Relaxed crystal structures

LiFeF6 (P42nm), relaxed in r2SCAN+U:
{"group": "P4_2nm", "cell": {"a": 4.67, "c": 8.416}, "sites": [["Li", "2a", 0, 0, 0], ["Fe", "2a", 0, 0, 0.3536], ["F", "4c", 0.1816, 0.1816, 0.2012], ["F", "4c", 0.1903, 0.1903, 0.499], ["F", "4c", 0.2341, 0.2341, 0.854]]}

FeF3 (P4/mbm), relaxed in r2SCAN+U:
{"group": "P4/mbm", "cell": {"a": 5.363, "c": 3.856}, "sites": [["Fe", "2a", 0, 0, 0], ["F", "2b", 0, 0, 0.5], ["F", "4g", 0.2971, 0.7971, 0]]}
